Relaxed crystal structures

ZnAlSbTe (P3m1), relaxed in r2SCAN+rVV10:
{"group": "P3m1", "cell": {"a": 4.332, "c": 21.21}, "sites": [["Zn", "1a", 0, 0, 0], ["Sb", "1a", 0, 0, 0.123], ["Al", "1b", "1/3", "2/3", 0.164], ["Sb", "1b", "1/3", "2/3", 0.2911], ["Al", "1c", "2/3", "1/3", 0.3323], ["Sb", "1c", "2/3", "1/3", 0.4594], ["Al", "1a", 0, 0, 0.5002], ["Te", "1a", 0, 0, 0.6259], ["Zn", "1b", "1/3", "2/3", 0.669], ["Te", "1b", "1/3", "2/3", 0.7911], ["Zn", "1c", "2/3", "1/3", 0.8341], ["Te", "1c", "2/3", "1/3", 0.9562]]}

RbAg2CuTe2 (C2/m), relaxed in r2SCAN+rVV10:
{"group": "C2/m", "cell": {"a": 18.056, "b": 4.356, "c": 9.005, "beta": 113.76}, "sites": [["Rb", "4i", 0.1308, 0, 0.0416], ["Ag", "4i", 0.3047, 0, 0.5408], ["Ag", "4i", 0.4173, 0, 0.3872], ["Cu", "4i", 0.0855, 0, 0.414], ["Te", "4i", 0.2013, 0, 0.7063], ["Te", "4i", 0.4738, 0, 0.7574]]}

Cd4Te2SeS (I-42m), relaxed in r2SCAN+rVV10:
{"group": "I-42m", "cell": {"a": 6.263, "c": 12.423}, "sites": [["Cd", "8i", 0.2425, 0.2425, 0.3871], ["Te", "4d", 0, 0.5, 0.25], ["Se", "2a", 0, 0, 0], ["S", "2b", 0, 0, 0.5]]}
